Relaxed surfaces of AuCu (P4/mmm)

Miller indices refer to the conventional cell with roughly a = 2.8 Å, c = 3.6 Å. A slab's termination, or an adsorbate's site, needn't be the most stable one. Unless it was free, the lattice is the bulk crystal's, which may come from another functional.

A (101) slab (4 Au and 4 Cu atoms), relaxed in RPBE:
8
Lattice="2.9167 0 0 0 4.6631 0 0 0 21.0471" pbc="T T F"
Au 0 3.093 6.99
Cu 1.458 0.748 7.237
Cu 1.458 3.592 9.22
Au 0 1.256 9.522
Au 0 3.611 11.525
Cu 1.458 1.276 11.827
Cu 1.458 4.12 13.81
Au 0 1.774 14.057

A (101) slab with CO2H added as an adsorbate (8 Au, 1 C, 8 Cu, 1 H and 2 O atoms), relaxed in RPBE with the first 8 atoms held:
20
Lattice="2.9167 4.6631 0 -2.9167 4.6631 0 0 0 21.0471" pbc="T T F"
Au 0 3.093 5.74
Au 0 7.756 5.74
Cu -1.458 5.411 5.987
Cu 1.458 5.411 5.987
Cu -1.458 3.592 7.97
Cu 1.458 3.592 7.97
Au 0 1.256 8.272
Au 0 5.92 8.272
Au -0.003 3.61 10.26
Au -0.002 8.212 10.274
Cu -1.552 5.924 10.6
Cu 1.547 5.924 10.6
Cu -1.432 4.027 12.502
Cu 1.425 4.025 12.493
Au -0.005 6.362 12.731
Au 0.004 1.693 13.027
C -0.139 1.259 15.118
H 0.851 2.862 15.54
O 2.208 4.918 15.488
O 0.418 2.114 15.997

A (101) slab with CO2H added as an adsorbate (8 Au, 1 C, 8 Cu, 1 H and 2 O atoms), relaxed in RPBE with the first 8 atoms held:
20
Lattice="2.9167 4.6631 0 -2.9167 4.6631 0 0 0 21.0471" pbc="T T F"
Au 0 3.093 5.74
Au 0 7.756 5.74
Cu -1.458 5.411 5.987
Cu 1.458 5.411 5.987
Cu -1.458 3.592 7.97
Cu 1.458 3.592 7.97
Au 0 1.256 8.272
Au 0 5.92 8.272
Au 0.003 8.318 10.308
Au -0.004 3.608 10.366
Cu -1.429 6.024 10.516
Cu 1.431 6.009 10.513
Au 0.007 0.943 12.655
Cu 1.478 3.199 12.69
Au 0.012 5.475 12.692
Cu -1.465 3.21 12.783
C 0.619 7.876 14.591
O -0.625 7.895 14.715
H -0.64 3.182 15.527
O -1.592 3.199 15.745

A (101) slab with CO2H added as an adsorbate (8 Au, 1 C, 8 Cu, 1 H and 2 O atoms), relaxed in RPBE with the first 8 atoms held:
20
Lattice="2.9167 4.6631 0 -2.9167 4.6631 0 0 0 21.0471" pbc="T T F"
Au 0 3.093 5.74
Au 0 7.756 5.74
Cu -1.458 5.411 5.987
Cu 1.458 5.411 5.987
Cu -1.458 3.592 7.97
Cu 1.458 3.592 7.97
Au 0 1.256 8.272
Au 0 5.92 8.272
Au -0.001 8.348 10.326
Au 0.001 3.648 10.397
Cu -1.436 6.058 10.496
Cu 1.437 6.059 10.496
Au 0 1.012 12.632
Au 0 5.576 12.661
Cu -1.514 3.285 12.756
Cu 1.514 3.285 12.757
O -1.771 3.309 14.77
O 1.773 3.307 14.77
C 0.001 7.975 15.319
H 0.001 7.979 16.429

A (101) slab (8 Au and 8 Cu atoms), relaxed in RPBE with the first 8 atoms held:
16
Lattice="2.9167 4.6631 0 -2.9167 4.6631 0 0 0 21.0471" pbc="T T F"
Au 0 3.093 5.74
Au 0 7.756 5.74
Cu -1.458 5.411 5.987
Cu 1.458 5.411 5.987
Cu -1.458 3.592 7.97
Cu 1.458 3.592 7.97
Au 0 1.256 8.272
Au 0 5.92 8.272
Au 0 3.67 10.277
Au 0 8.338 10.273
Cu -1.455 6.033 10.578
Cu 1.455 6.033 10.578
Cu -1.465 3.18 12.551
Cu 1.465 3.18 12.551
Au 0 0.867 12.813
Au 0 5.522 12.816
